Relaxed structures: Pm-3m HoMg(111) on P63/mmc Ru(0001)

1 cell of HoMg(111) on 4 of Ru(0001), with [1-10] along [11-20]; the film is strained by +1.4% and +1.4% in the plane and −0.2% along its normal. The learned potential PET-MAD placed the film on the substrate, for up to three pairs of terminations. DFT then relaxed up to 6 Å on each side of the interface, with the rest of the substrate held and the rest of the film rigid, and the same atoms of each slab alone.

The interface (6 Ho, 6 Mg and 24 Ru atoms), relaxed in r2SCAN+rVV10:
36
Lattice="5.3983 0 0 -2.6992 4.6751 0 0 0 38.4" pbc="T T F"
Ru 0.001 1.557 7.233
Ru 2.7 1.557 7.233
Ru -1.349 3.895 7.233
Ru 1.35 3.895 7.233
Ru 1.35 0.779 9.286
Ru 4.049 0.779 9.286
Ru 0 3.117 9.286
Ru 2.699 3.117 9.286
Ru -0.001 1.557 11.437
Ru 2.699 1.557 11.437
Ru -1.35 3.895 11.437
Ru 1.349 3.895 11.437
Ru 1.325 0.777 13.579
Ru 4.046 0.779 13.578
Ru -0.014 3.123 13.57
Ru 2.687 3.136 13.579
Ru 2.694 1.56 15.627
Ru -0.011 1.589 15.706
Ru -1.338 3.888 15.712
Ru 1.316 3.888 15.706
Ru 1.385 0.82 17.736
Ru 4 0.806 17.739
Ru 2.681 3.063 17.736
Ru -0.021 3.127 17.934
Ho -2.671 4.657 19.861
Mg 2.726 1.541 20.127
Ho 0.029 3.098 21.265
Mg -2.692 4.668 22.781
Ho 2.715 1.546 23.449
Mg 0.007 3.109 24.705
Ho -2.692 4.668 25.789
Mg 2.71 1.551 26.81
Ho 0.006 3.106 27.98
Mg -2.691 4.662 29.227
Ho 2.706 1.544 29.981
Mg 0.008 3.105 31.018

The strained slab of Pm-3m HoMg(111) alone (6 Ho and 6 Mg atoms), relaxed in r2SCAN+rVV10:
12
Lattice="5.3983 0 0 -2.6992 4.6751 0 0 0 25.6" pbc="T T F"
Ho -2.675 4.661 7.045
Mg 2.712 1.552 7.967
Ho 0.013 3.107 9.01
Mg -2.686 4.663 10.178
Ho 2.699 1.552 11.21
Mg -0.008 3.112 12.311
Ho 2.691 4.671 13.395
Mg 2.695 1.554 14.416
Ho -0.009 3.109 15.586
Mg 2.692 4.665 16.833
Ho 2.691 1.547 17.587
Mg -0.007 3.108 18.624

The interface (6 Ho, 6 Mg and 24 Ru atoms), relaxed in r2SCAN+rVV10:
36
Lattice="5.3983 0 0 -2.6992 4.6751 0 0 0 38.4" pbc="T T F"
Ru 0.001 1.557 7.128
Ru 2.7 1.557 7.128
Ru -1.349 3.895 7.128
Ru 1.35 3.895 7.128
Ru 1.35 0.779 9.18
Ru 4.049 0.779 9.18
Ru 0 3.117 9.18
Ru 2.699 3.117 9.18
Ru -0.001 1.557 11.331
Ru 2.699 1.557 11.331
Ru -1.35 3.895 11.331
Ru 1.349 3.895 11.331
Ru 1.346 0.778 13.472
Ru 4.035 0.781 13.472
Ru -0.011 3.123 13.472
Ru 2.691 3.119 13.459
Ru -0.002 1.555 15.559
Ru 2.693 1.572 15.586
Ru -1.364 3.889 15.59
Ru 1.352 3.89 15.592
Ru 1.381 0.759 17.641
Ru 4.012 0.762 17.638
Ru -0.005 3.141 17.643
Ru 2.688 3.121 17.731
Mg 0.003 1.523 19.787
Ho 0.002 4.637 20.164
Mg 2.705 3.068 21.43
Ho 0.002 1.505 22.838
Mg 0.009 4.616 23.686
Ho 2.715 3.053 24.826
Mg 0.016 1.495 25.91
Ho 0.016 4.607 27.003
Mg 2.717 3.052 28.082
Ho 0.021 1.492 29.244
Mg 0.019 4.61 30.278
Ho 2.719 3.047 31.232

The strained slab of Pm-3m HoMg(111) alone (6 Ho and 6 Mg atoms), relaxed in r2SCAN+rVV10:
12
Lattice="5.3983 0 0 -2.6992 4.6751 0 0 0 25.6" pbc="T T F"
Mg 0.055 1.4 7.005
Ho 0.051 4.518 8.109
Mg 2.755 2.958 8.783
Ho 0.057 1.4 10.046
Mg 0.056 4.518 11.223
Ho 2.755 2.961 12.21
Mg 0.056 1.402 13.294
Ho 0.056 4.515 14.387
Mg 2.757 2.959 15.466
Ho 0.061 1.399 16.628
Mg 0.059 4.517 17.662
Ho 2.759 2.954 18.616
